Relaxed structures: Rh3Si on amorphous HfO2

The learned potential PET-MAD made the oxide and the electrode by melting and quenching. DFT then relaxed the atoms toward forces of 0.1 eV/Å.

A periodic stack of oxide and electrode (Hf42O84Rh66Si22), relaxed in r2SCAN:
214
Lattice="10.5 0 0 0 10.5 0 0 0 26.5165" pbc="T T T"
O 8.777 2.739 0.104
Hf 3.692 5.429 0.106
Hf 5.311 10.278 0.323
O 1.111 1.831 0.786
O 6.835 8.811 0.878
Hf 6.695 6.717 1.064
O 2.499 6.783 1.059
O 10.29 7.404 1.059
O 8.808 0.375 1.512
O 0.453 4.33 1.482
O 3.157 4.076 1.646
O 5.126 5.583 1.623
O 1.657 9.522 1.552
O 4.409 9.107 1.737
Hf 10.147 9.293 1.847
O 5.877 0.721 2.106
O 8.275 6.044 2.299
Hf 10.253 5.901 2.434
Hf 1.762 2.876 2.454
Hf 2.85 8.225 2.527
O 6.379 7.393 3.023
Hf 6.69 9.339 2.987
Hf 8.965 1.507 3.246
O 8.733 8.559 3.199
O 2.761 1.275 3.271
Hf 4.108 4.84 3.292
O 0.986 7.207 3.447
O 0.09 2.745 3.528
O 5.321 3.272 3.511
O 10.463 10.473 3.491
Hf 4.741 1.301 3.643
O 3.892 6.798 3.918
O 7.942 3.055 4.002
O 2.428 3.98 4.133
O 7.73 0.282 4.179
Hf 7.973 6.831 4.326
O 5.15 9.961 4.311
O 9.598 5.357 4.35
O 2.31 9.156 4.408
Hf 1.399 0.457 4.888
O 6.487 5.702 5.135
O 7.141 8.598 5.241
Hf 9.706 3.534 5.32
Hf 6.396 3.594 5.324
O 9.878 1.373 5.403
Hf 1.11 7.748 5.395
Hf 9.008 9.738 5.494
O 5.595 1.662 5.559
O 4.385 4.566 5.613
O 9.533 7.66 5.64
Hf 4.473 6.662 5.847
O 2.642 1.684 5.935
O 0.547 9.608 6.14
Hf 5.982 10.146 6.207
Hf 2.692 3.604 6.347
O 2.522 6.627 6.27
O 8.058 3.569 6.424
O 0.761 4.036 6.471
O 4.688 8.566 6.627
O 7.863 10.444 6.943
Rh 4.066 1.361 7.879
Rh 7.513 3.946 8.316
Rh 8.35 6.889 8.31
Rh 5.782 7.866 8.253
Rh 10.273 3.697 8.352
Rh 3.396 9.083 8.44
Rh 4.518 3.9 8.652
Si 6.179 5.69 8.867
Rh 8.425 0.571 8.972
Rh 6.264 1.916 9.143
Si 0.023 1.488 9.17
Si 2.451 0.446 9.316
Rh 2.035 2.769 9.425
Si 2.729 5.136 9.484
Rh 0.557 9.57 9.461
Si 8.324 8.87 9.62
Si 8.959 5.13 9.722
Rh 6.037 9.975 9.988
Si 4.476 8.128 10.23
Rh 2.168 7.297 10.282
Rh 4.19 1.646 10.514
Rh 0.707 4.946 10.592
Rh 6.964 7.272 10.623
Rh 9.889 7.328 10.65
Rh 4.603 5.83 10.668
Rh 9.427 2.88 10.777
Rh 6.611 4.038 10.773
Rh 0.996 0.928 11.36
Rh 3.131 9.742 11.406
Rh 7.305 1.319 11.466
Rh 9.356 9.908 11.521
Rh 3.227 3.82 11.584
Si 0.934 8.688 11.918
Rh 8.627 5.485 11.992
Si 5.192 0.233 12.178
Si 1.041 3.12 12.182
Rh 4.847 7.753 12.515
Rh 7.045 9.388 12.609
Rh 5.29 2.562 12.666
Rh 1.091 6.245 12.806
Si 7.022 6.993 13.017
Rh 2.867 1.508 13.145
Rh 9.374 1.486 13.132
Rh 7.676 3.408 13.068
Rh 5.485 5.177 13.228
Rh 9.31 7.787 13.361
Si 3.426 6.109 13.645
Rh 10.095 4.178 13.672
Rh 2.552 8.318 13.68
Rh 0.553 10.02 13.941
Rh 2.396 4.001 14.128
Rh 4.561 9.916 14.24
Si 8.77 9.933 14.317
Rh 7.044 0.995 14.454
Rh 0.739 2.001 14.766
Rh 7.773 5.754 14.826
Si 10.182 6.261 14.886
Si 6.319 3.583 14.954
Rh 4.568 2.014 15.159
Rh 6.916 8.573 15.233
Rh 8.639 2.949 15.451
Rh 4.538 7.431 15.493
Rh 1.991 6.291 15.559
Rh 2.494 0.425 15.67
Rh 4.497 4.779 15.83
Si 1.653 8.693 15.846
Rh 0.57 4.218 16.131
Rh 9.74 8.519 16.139
Si 2.798 3.018 16.354
Si 4.957 10.424 16.448
Rh 9.569 0.815 16.467
Si 6.937 6.754 16.892
Si 7.891 9.76 17.047
Rh 6.784 1.265 17.142
Rh 7.032 4.285 17.06
Rh 9.253 6.015 17.084
Si 3.371 6.918 17.458
Rh 3.176 9.228 17.605
Rh 1.148 2.059 17.714
Rh 4.849 3.061 17.744
Rh 5.89 8.692 17.847
Rh 9.304 3.331 17.881
Rh 1.08 7.329 17.907
Rh 0.719 9.97 17.896
Rh 2.617 4.684 18.062
Rh 5.209 5.829 18.244
Si 0.365 5.084 18.436
Rh 8.493 8.035 18.459
O 5.876 1.548 19.227
O 8.407 9.862 19.883
O 0.18 4.927 20.135
O 5.638 8.873 20.062
Hf 4.325 2.418 20.218
O 7.846 6.833 20.208
Hf 1.177 3.027 20.332
O 3.027 4.069 20.331
O 5.131 6.199 20.342
Hf 6.62 0.068 20.386
Hf 10.225 10.194 20.554
O 2.576 1.568 20.786
O 10.225 1.703 20.889
O 1.626 9.588 21.117
Hf 9.256 5.93 21.25
O 5.417 3.656 21.376
Hf 6.328 7.486 21.363
O 10.016 8.087 21.41
O 4.858 0.639 21.607
O 8.611 4.069 21.771
Hf 4.079 5.267 21.756
O 7.363 1.305 21.879
O 2.287 6.06 22.102
Hf 3.037 0.127 22.188
Hf 1.413 7.854 22.212
O 1.023 3.261 22.426
O 7.003 9.264 22.359
Hf 6.99 3.18 22.453
O 9.822 10.468 22.621
O 8.01 6.787 22.829
O 3.227 8.713 22.816
O 10.454 6.024 22.95
O 5.043 6.765 22.902
Hf 9.95 2.029 23.011
O 3.483 4.03 23.34
Hf 9.046 8.614 23.367
Hf 6.627 0.332 23.726
Hf 1.487 4.826 23.729
O 5.597 2.182 23.895
O 0.63 8.444 23.893
O 2.636 0.985 23.96
O 7.131 4.425 24.015
O 8.129 1.986 24.102
O 9.968 3.815 24.281
Hf 8.825 5.647 24.506
Hf 4.143 7.877 24.492
O 8.149 9.9 24.65
Hf 3.799 2.584 24.762
O 5.265 9.613 24.779
O 2.644 6.395 24.864
O 0.147 1.438 24.972
O 9.201 7.508 25.082
O 2.172 3.707 25.478
O 0.305 5.566 25.566
O 2.576 8.914 25.583
Hf 6.95 3.313 25.662
Hf 0.867 7.553 25.828
Hf 1.783 0.25 25.996
Hf 8.883 0.724 26.001
O 6.738 1.095 26.011
O 4.977 3.748 25.995
O 5.099 6.847 25.969
Hf 0.197 3.406 26.198
O 3.702 1.022 26.344
O 7.661 5.268 26.261
O 10.41 9.734 26.292

A periodic stack of oxide and electrode (Hf42O84Rh66Si22), relaxed in r2SCAN:
214
Lattice="10.5 0 0 0 10.5 0 0 0 26.2604" pbc="T T T"
O 4.682 1.359 0.205
O 6.786 9.046 0.236
Hf 7.685 0.356 0.332
Hf 5.447 3.323 0.254
O 9.407 8.24 0.417
O 7.157 2.219 0.862
O 1.093 5.968 0.96
Hf 2.494 7.696 0.962
O 3.89 9.302 1.032
O 9.317 0.196 1.535
O 2.431 1.023 1.711
O 4.035 3.275 1.756
O 6.906 6.949 1.798
Hf 5.52 8.46 1.831
Hf 0.454 1.592 1.884
O 9.524 3.418 1.859
O 4.125 6.81 1.879
O 6.184 4.326 1.989
O 6.195 10.447 2.177
Hf 4.39 1.201 2.259
O 1.424 8.706 2.31
Hf 9.906 8.7 2.38
Hf 0.217 5.05 2.568
O 9.416 6.645 2.639
Hf 7.703 3.179 2.736
Hf 4.303 4.975 2.883
O 1.131 3.169 3.067
O 2.224 5.496 3.422
O 8.186 8.84 3.424
O 0.349 0.42 3.597
Hf 7.533 6.729 3.742
O 3.728 0.054 3.784
O 5.671 1.807 3.839
O 8.313 1.574 3.906
O 8.161 4.702 3.976
O 5.815 8.398 3.977
Hf 7.016 10.461 4.104
O 5.594 5.713 4.271
O 3.872 3.692 4.489
O 0.31 8.22 4.472
Hf 1.923 9.867 4.537
O 0.19 5.214 4.742
O 3.013 8.06 4.747
Hf 1.82 3.639 4.911
O 2.196 1.695 5.22
Hf 1.602 6.706 5.159
Hf 9.85 1.076 5.318
Hf 4.277 1.425 5.472
O 8.537 6.902 5.521
Hf 4.731 8.593 5.744
O 8.471 10.146 5.677
O 5.808 10.462 5.737
O 9.957 3.036 5.768
Hf 4.938 4.852 6.068
Hf 8.936 4.854 6.063
O 2.65 5.191 6.091
O 0.543 10.136 6.085
O 3.37 10.083 6.216
Hf 9.667 8.492 6.313
O 6.971 4.614 6.383
O 4.858 2.874 6.692
O 4.745 6.823 6.679
O 0.812 7.401 6.912
Rh 7.026 9.646 7.375
Rh 10.018 2.485 7.887
Rh 1.633 4.573 7.858
Rh 2.645 0.203 8.092
Rh 7.397 6.863 8.312
Rh 10.16 6.271 8.409
Si 1.765 2.365 8.465
Rh 6.762 4.285 8.475
Rh 4.048 2.739 8.603
Rh 4.597 6.278 8.753
Rh 1.077 8.663 8.803
Rh 8.995 8.824 8.927
Rh 8.46 0.741 9.045
Si 9.036 4.239 8.974
Si 5.933 8.535 9.066
Rh 5.296 0.287 9.187
Rh 0.53 0.657 9.563
Si 3.049 4.627 9.676
Rh 3.703 8.619 9.724
Rh 6.741 2.308 9.934
Rh 0.553 4.336 10.24
Si 6.484 5.89 10.232
Si 3.104 0.343 10.322
Rh 1.976 6.667 10.268
Rh 2.31 2.549 10.802
Rh 5.046 4.215 10.808
Rh 8.794 5.668 10.803
Si 10.184 7.635 10.813
Rh 7.326 7.977 10.874
Rh 9.116 2.548 11.004
Rh 9.329 9.911 11.305
Rh 6.82 10.483 11.263
Rh 4.767 1.615 11.379
Rh 1.603 9.259 11.367
Rh 4.631 6.843 11.579
Si 0.385 1.059 11.849
Rh 4.365 9.518 12.188
Rh 2.885 4.785 12.261
Rh 6.807 3.142 12.533
Rh 0.35 5.878 12.547
Si 2.349 7.187 12.494
Si 8.956 4.194 12.777
Rh 2.524 0.895 12.866
Rh 0.632 3.149 12.86
Rh 7.092 6.136 12.852
Rh 10.304 8.423 13.242
Si 5.796 0.685 13.316
Rh 8.249 0.945 13.254
Si 5.177 4.816 13.328
Si 5.611 7.948 13.449
Rh 7.697 8.931 13.375
Rh 4.197 2.708 13.77
Rh 2.356 8.971 13.93
Rh 0.295 0.419 14.24
Si 2.076 4.767 14.388
Rh 3.75 6.551 14.408
Rh 7.548 4.445 14.788
Rh 10.117 4.761 14.912
Rh 9.242 2.379 15.031
Rh 8.932 7.194 15.013
Rh 5.082 9.666 15.049
Rh 1.118 6.856 15.079
Rh 1.574 2.708 15.244
Rh 6.5 1.794 15.267
Rh 6.279 6.865 15.437
Rh 2.637 0.352 15.67
Rh 5.026 4.35 15.743
Si 0.578 9.105 15.704
Rh 8.639 9.938 15.821
Si 3.904 2.278 16.063
Rh 2.951 8.262 16.504
Si 0.03 1.094 16.592
Rh 2.377 4.905 16.723
Si 4.307 6.39 16.839
Si 6.476 0.011 16.91
Si 7.711 8.048 16.944
Si 7.125 3.681 16.95
Si 0.195 5.831 17.083
Rh 8.313 5.683 17.163
Rh 10.316 3.54 17.318
Rh 8.225 1.662 17.427
Rh 10.067 8.005 17.461
Rh 4.169 10.453 17.613
Rh 2.225 2.166 17.711
Rh 5.431 2.329 17.818
Rh 1.291 10.077 17.792
Rh 5.569 8.136 17.881
Rh 5.708 5.127 18.224
O 9.349 2.409 19.195
O 2.03 2.785 19.689
Hf 8.484 4.864 19.749
O 7.369 9.991 19.82
O 5.321 1.946 19.851
Hf 7.716 1.409 20.088
O 5.113 7.778 20.054
Hf 3.346 1.259 20.199
O 5.209 4.838 20.241
O 1.167 0.469 20.524
O 2.41 5.983 20.537
Hf 0.329 2.457 20.649
O 10.319 4.591 20.595
O 7.8 6.415 20.612
O 7.45 3.449 20.695
Hf 5.756 9.492 20.846
Hf 4.203 6.325 21.114
O 10.061 7.687 21.087
O 3.942 10.15 21.107
Hf 5.559 3.267 21.544
O 9.174 1.288 21.613
Hf 0.785 6.143 21.645
Hf 0.405 9.505 21.701
O 6.509 1.041 21.81
O 3.728 2.385 21.905
O 1.863 8.174 22.053
Hf 8.266 7.37 22.306
O 1.065 2.658 22.531
O 6.503 8.673 22.51
O 4.374 4.701 22.6
O 9.169 9.264 22.79
O 9.407 5.721 22.896
O 4.244 7.246 23.107
O 1.777 5.327 23.234
O 6.807 5.903 23.166
Hf 7.826 1.349 23.294
O 6.719 3.107 23.355
Hf 2.792 3.452 23.442
O 0.853 10.243 23.588
Hf 2.563 8.199 23.945
O 9.155 2.815 23.986
Hf 8.155 4.574 24.018
O 0.51 7.448 24.166
Hf 0.419 1.793 24.349
Hf 5.1 5.712 24.289
Hf 5.896 8.98 24.437
O 2.621 1.681 24.455
O 8.085 7.953 24.498
O 3.976 9.591 24.533
O 6.672 0.339 24.662
Hf 9.934 9.04 24.757
O 9.115 0.482 24.998
O 1.096 3.676 25.015
O 4.172 4.047 25.086
Hf 0.815 5.622 25.155
O 2.769 6.691 25.361
O 5.683 7.232 25.501
O 6.698 4.864 25.572
O 9.223 5.543 25.575
O 1.71 9.081 25.792
Hf 2.842 0.382 25.955
O 0.82 1.181 26.212
Hf 7.762 6.904 26.205

A periodic stack of oxide and electrode (Hf42O84Rh66Si22), relaxed in r2SCAN:
214
Lattice="10.5 0 0 0 10.5 0 0 0 25.8122" pbc="T T T"
Hf 3.434 7.289 0.089
Hf 3.091 10.298 0.074
O 1.271 0.744 0.225
O 6.202 0.901 0.348
Hf 1.236 4.797 0.489
Hf 6.667 9.446 0.62
O 7.696 5.179 0.833
O 10.177 6.686 0.962
O 8.182 2.332 1.3
O 10.329 3.685 1.349
Hf 10.213 1.395 1.434
O 7.556 7.77 1.39
O 2.083 6.428 1.548
O 4.99 2.942 1.566
O 4.671 6.496 1.649
O 2.924 8.86 1.58
O 3.658 0.726 1.804
O 2.679 4.008 1.904
Hf 0.829 8.118 1.988
O 10.277 9.869 2.107
Hf 8.534 4.219 2.244
Hf 6.401 1.637 2.316
O 5.424 9.09 2.307
O 7.55 10.417 2.353
O 1.242 1.815 2.629
Hf 6.197 7.289 2.784
Hf 3.304 2.356 2.996
Hf 3.345 5.617 3.057
Hf 3.731 9.709 3.332
O 7.188 5.599 3.466
O 9.46 1.369 3.617
O 7.288 3.058 3.559
O 9.737 5.05 3.688
O 2.106 8.462 3.733
O 10.043 7.822 3.752
Hf 8.806 9.751 3.77
O 5.113 1.172 3.851
O 4.332 3.985 4.123
O 7.552 8.181 4.144
O 4.74 6.69 4.231
O 2.68 0.621 4.269
O 1.859 5.886 4.364
Hf 0.818 1.295 4.568
O 2.018 3.105 4.67
Hf 8.586 6.491 4.799
O 7.535 0.415 5.129
Hf 6.222 4.648 5.124
Hf 0.529 4.556 5.229
O 4.824 9.303 5.244
O 0.093 9.934 5.234
Hf 8.293 2.339 5.281
Hf 1.054 7.94 5.368
O 8.196 4.441 5.635
O 10.261 2.657 5.709
Hf 5.497 0.684 5.848
O 6.267 2.703 5.93
O 10.271 6.382 5.999
O 6.785 6.529 5.958
Hf 3.405 3.596 6.176
Hf 4.762 7.44 6.155
O 2.793 7.668 6.377
O 3.857 1.668 6.468
O 4.685 5.16 6.473
O 1.778 4.571 6.808
Rh 10.216 9.624 7.392
Rh 6.956 2.218 7.878
Rh 6.591 6.908 8.077
Rh 10.325 7.014 8.102
Rh 1.978 8.532 8.131
Si 8.559 0.582 8.15
Rh 2.77 2.342 8.507
Rh 4.696 4.497 8.646
Rh 8.265 8.616 8.712
Rh 1.314 4.595 8.777
Rh 3.742 10.248 8.903
Si 9.548 5.057 9.05
Rh 7.334 4.527 9.088
Si 5.036 8.336 9.076
Rh 9.47 2.609 9.163
Rh 3.441 6.6 9.222
Rh 1.05 0.448 9.267
Rh 6.372 10.362 9.265
Rh 4.911 1.994 9.592
Rh 0.074 8.735 10.033
Si 1.124 2.604 10.137
Rh 8.947 0.123 10.445
Rh 7.258 2.163 10.43
Rh 1.108 6.537 10.449
Rh 5.903 6.724 10.596
Si 5.671 4.121 10.741
Rh 8.731 6.661 10.671
Rh 3.237 3.841 10.821
Rh 2.742 8.832 10.857
Si 7.304 8.719 10.954
Rh 10.277 4.438 11.206
Si 5.168 0.254 11.318
Rh 2.994 0.997 11.283
Si 3.569 6.626 11.489
Rh 0.592 0.156 11.95
Rh 9.225 2.131 12.014
Rh 7.654 4.376 12.02
Rh 7.167 0.204 12.489
Rh 5.505 2.417 12.454
Rh 1.285 2.732 12.47
Rh 5.166 8.687 12.476
Rh 1.825 5.314 12.631
Rh 9.039 8.787 12.631
Rh 0.99 8.045 12.66
Rh 5.004 5.166 12.768
Si 9.652 6.376 12.861
Rh 7.205 6.888 13.039
Si 2.881 9.509 13.097
Si 3.402 3.309 13.256
Rh 3.303 7.177 13.769
Rh 9.837 4.217 13.892
Rh 3.6 0.963 14.002
Si 10.13 1.549 14.016
Rh 7.648 2.514 14.114
Si 7.057 4.808 14.277
Si 6.786 8.797 14.338
Rh 1.064 10.264 14.564
Rh 0.835 6.5 14.775
Rh 6.051 0.559 14.938
Rh 5.157 3.378 14.939
Rh 8.746 10.341 14.949
Rh 1.658 2.389 15.097
Rh 2.892 4.826 15.072
Si 10.148 8.461 15.342
Rh 4.381 9.046 15.278
Rh 8.723 6.29 15.377
Rh 5.848 6.524 15.468
Si 0.513 4.393 15.961
Rh 9.548 2.401 16.141
Si 3.522 6.864 16.152
Si 7.348 1.829 16.435
Rh 1.85 8.53 16.408
Rh 3.004 0.606 16.504
Rh 7.15 4.235 16.588
Rh 6.888 8.745 16.737
Si 3.214 3.21 16.766
Rh 0.405 0.213 17.339
Rh 5.163 2.166 17.297
Rh 1.567 5.968 17.335
Si 8.768 10.075 17.294
Si 5.108 10.283 17.282
Rh 4.543 5.148 17.436
Si 7.474 6.465 17.517
Rh 9.574 7.871 17.498
Rh 1.19 2.822 17.687
Rh 9.488 4.995 17.667
Rh 4.236 8.236 17.928
Rh 7.05 0.59 18.419
O 1.147 10.157 19.146
O 7.071 6.424 19.207
O 1.547 6.362 19.345
O 3.648 4.274 19.523
O 1.5 2.62 19.739
O 7.09 2.568 19.693
O 9.924 4.483 19.756
Hf 4.967 2.798 19.894
O 3.456 8.168 19.873
O 9.642 8.304 19.854
Hf 1.203 8.269 20.032
Hf 7.986 4.595 20.114
Hf 4.498 6.21 20.054
Hf 1.519 4.577 20.236
Hf 4.827 9.646 20.396
O 6.869 10.105 20.427
O 3.955 1.021 20.519
Hf 7.817 7.973 20.492
Hf 1.044 0.936 20.692
O 5.824 4.688 20.811
O 9.617 1.127 21.048
O 5.621 7.69 21.123
Hf 7.714 1.483 21.358
O 3.129 5.739 21.425
O 8.495 6.204 21.378
O 1.764 9.626 21.515
O 0.801 7.344 21.939
O 5.639 2.205 21.964
O 7.953 3.511 21.956
O 0.923 4.594 22.19
O 1.995 1.837 22.39
O 7.594 8.609 22.395
O 4.79 9.834 22.447
Hf 3.909 1.183 22.762
Hf 6.172 4.209 22.873
Hf 9.988 5.965 22.856
O 7.715 0.832 23.309
O 4.112 3.786 23.321
Hf 2.687 5.313 23.322
Hf 5.674 8.032 23.26
O 5.759 6.089 23.397
Hf 1.397 8.676 23.411
O 0.036 10.308 23.502
O 3.248 7.354 23.703
Hf 8.723 9.519 23.817
O 2.564 10.37 23.883
O 9.839 7.797 24.03
O 8.584 5.401 24.117
Hf 1.009 1.574 24.225
O 0.987 5.712 24.465
O 6.29 3.285 24.717
O 4.038 1.491 24.812
O 7.186 8.236 24.76
O 9.755 2.11 25.003
Hf 7.717 1.839 25.112
O 2.003 3.248 25.085
O 3.466 5.3 25.365
O 4.762 8.864 25.363
Hf 4.259 3.357 25.497
O 1.726 8.497 25.486
O 8.455 10.334 25.639
Hf 8.518 6.678 25.658

A periodic stack of oxide and electrode (Hf42O84Rh66Si22), relaxed in r2SCAN:
214
Lattice="10.5 0 0 0 10.5 0 0 0 26.0984" pbc="T T T"
O 9.345 0.241 0.124
Hf 5.229 4.512 0.125
O 4.525 0.534 0.203
Hf 2.749 7.204 0.182
Hf 2.912 2.053 0.382
Hf 7.038 7.278 0.608
O 0.98 1.438 0.736
O 8.716 5.959 0.919
O 8.687 2.859 0.993
O 6.971 10.34 0.973
O 1.001 6.481 1.265
O 2.792 9.026 1.322
Hf 6.854 1.921 1.518
O 3.591 5.834 1.515
O 5.003 2.973 1.565
O 5.319 7.918 1.644
O 6.354 5.487 1.732
Hf 4.727 9.889 1.796
O 2.543 3.524 1.867
O 0.382 9.531 1.855
Hf 8.889 9.693 1.969
O 3.107 1.014 2.322
Hf 8.625 4.511 2.255
O 7.806 8.039 2.518
O 0.021 3.932 2.628
Hf 1.729 5.235 2.649
O 8.397 0.869 2.901
O 5.606 0.927 3.002
O 7.228 3.254 3.01
Hf 4.951 6.194 3.014
Hf 1.849 10.117 3.131
Hf 3.893 2.758 3.312
O 3.944 9.54 3.744
O 0.823 1.131 3.98
O 3.014 6.42 3.997
O 5.151 4.406 4.109
O 8.218 5.472 4.149
O 9.394 9.248 4.206
O 2.392 3.853 4.342
Hf 0.465 2.997 4.421
O 0.5 5.514 4.408
O 5.594 7.403 4.51
Hf 7.593 7.958 4.488
Hf 8.524 0.769 4.91
O 9.028 2.861 4.931
O 1.712 8.947 4.904
Hf 5.236 0.424 5.013
O 3.908 1.812 5.049
Hf 6.958 3.786 4.953
O 7.035 9.794 4.992
Hf 3.642 8.114 5.296
O 6.751 1.831 5.504
Hf 2.13 5.339 5.86
Hf 9.539 5.516 5.952
O 8.839 7.474 6.006
Hf 10.487 8.81 5.989
O 9.927 0.226 6.253
O 0.602 3.95 6.338
O 4.513 9.555 6.301
O 0.766 6.799 6.442
O 7.648 4.863 6.537
O 3.568 6.576 6.595
Rh 7.653 8.258 7.98
Rh 5.521 9.9 8.059
Rh 7.248 1.742 8.155
Rh 8.603 3.906 8.186
Rh 9.685 0.328 8.303
Rh 0.753 3.284 8.435
Rh 6.48 5.773 8.376
Rh 3.833 7.772 8.447
Rh 0.937 7.304 8.481
Rh 2.787 5.277 8.641
Rh 3.083 1.423 8.959
Rh 5.02 3.549 9.042
Si 9.607 8.625 9.104
Rh 1.673 9.737 9.236
Rh 8.868 6.303 9.372
Si 5.391 1.252 9.543
Si 0.453 5.273 9.641
Si 6.032 7.995 9.632
Rh 7.476 10.234 9.811
Si 0.764 1.354 9.915
Rh 8.954 2.206 10.074
Si 2.815 3.442 10.053
Rh 4.842 5.991 10.322
Si 2.582 7.683 10.336
Rh 4.178 9.721 10.277
Rh 7.244 4.218 10.356
Rh 9.99 10.002 10.911
Rh 0.659 3.477 11.142
Rh 0.235 7.439 11.106
Rh 6.69 1.882 11.387
Rh 2.362 5.584 11.379
Rh 7.18 6.658 11.368
Rh 2.471 1.556 11.699
Rh 4.542 3.681 11.715
Rh 9.293 5.227 11.819
Rh 6.415 9.082 11.813
Rh 1.919 9.469 11.88
Si 8.18 0.217 12.317
Rh 4.089 7.848 12.267
Rh 10.12 1.632 12.59
Rh 4.697 0.34 12.657
Si 4.919 5.739 12.846
Rh 8.786 8.399 12.761
Rh 7.038 4.398 13.03
Si 0.676 5.948 13.08
Rh 2.184 3.751 13.276
Si 5.527 2.372 13.414
Si 1.162 0.246 13.736
Si 9.515 3.651 13.687
Rh 6.597 7.237 13.785
Rh 7.77 1.929 14.027
Rh 0.634 8.136 14.048
Rh 2.791 6.282 14.13
Si 5.324 9.167 14.213
Rh 2.999 9.297 14.25
Rh 3.144 1.576 14.398
Rh 9.002 6.126 14.351
Rh 4.57 4.12 14.585
Rh 9.44 10.441 14.68
Rh 0.623 2.22 15.035
Rh 5.526 1.007 15.342
Rh 0.662 4.91 15.3
Si 9.058 8.224 15.333
Rh 6.83 5.269 15.634
Rh 4.834 7.086 15.697
Si 2.546 3.533 15.832
Rh 7.022 9.342 15.807
Rh 8.966 3.378 16.031
Si 6.487 3.009 16.1
Si 2.516 7.922 16.108
Rh 1.231 10.041 16.226
Rh 4.3 9.545 16.593
Si 3.037 1.008 16.724
Rh 0.288 7.289 16.726
Si 9.89 1.219 16.772
Si 9.018 5.548 16.92
Rh 2.673 5.765 16.88
Rh 7.595 1.176 17.138
Rh 4.528 3.767 17.253
Rh 7.505 7.237 17.353
Rh 9.226 9.509 17.421
Rh 1.293 2.232 17.662
Si 5.543 5.826 17.655
Rh 4.986 1.358 17.909
Rh 0.475 4.871 17.963
Rh 7.26 4.24 18.082
Rh 4.243 7.562 18.25
Rh 6.421 9.532 18.272
O 10.275 8.975 19.185
O 0.779 2.299 19.7
O 1.283 5.736 19.743
Hf 0.513 0.271 19.812
Hf 7.149 1.483 19.923
Hf 10.117 7.036 19.866
O 5.002 1.349 20.137
O 7.249 3.491 20.054
O 3.738 8.122 20.217
O 9.03 0.867 20.328
O 6.4 9.744 20.415
O 2.97 4.054 20.525
Hf 3.464 6.099 20.475
O 8.134 7.296 20.515
O 5.314 5.55 20.567
O 2.492 0.375 20.651
Hf 0.875 3.951 20.794
O 9.504 5.209 20.971
Hf 7.242 5.319 20.983
Hf 4.307 9.874 20.953
Hf 3.943 2.55 21.403
O 0.64 7.645 21.413
O 0.279 0.006 21.785
Hf 7.23 8.56 21.817
O 7.226 1.606 22.009
O 10.095 2.95 22.26
Hf 9.216 1.134 22.442
O 6.68 6.762 22.542
O 4.074 0.732 22.636
O 2.265 2.628 22.563
O 1.163 5.051 22.615
O 3.386 6.476 22.556
O 5.265 8.906 22.642
O 4.985 3.476 22.742
O 7.625 4.312 22.8
Hf 1.884 0.558 22.858
O 2.498 9.146 22.907
Hf 9.578 4.817 23.093
Hf 1.493 7.368 23.121
O 8.329 9.683 23.078
Hf 6.619 2.659 23.674
O 9.873 6.762 23.698
Hf 5.166 7.013 23.872
Hf 2.582 4.311 24.037
O 0.223 0.748 24.172
O 8.5 1.858 24.307
O 6.2 0.694 24.35
Hf 4.471 10.12 24.365
O 2.57 0.417 24.914
O 1.639 5.99 24.907
O 4.001 5.657 24.976
O 3.863 8.231 24.965
O 6.344 8.573 25.04
Hf 7.758 10.066 25.023
O 9.758 4.475 25.069
O 1.474 3.182 25.209
O 3.957 3.206 25.204
O 1.03 8.246 25.233
O 6.381 6.008 25.27
Hf 10.038 2.436 25.623
O 6.571 3.146 25.684
Hf 10.159 6.557 25.695
Hf 0.836 10.145 25.91
O 8.759 8.3 26.081
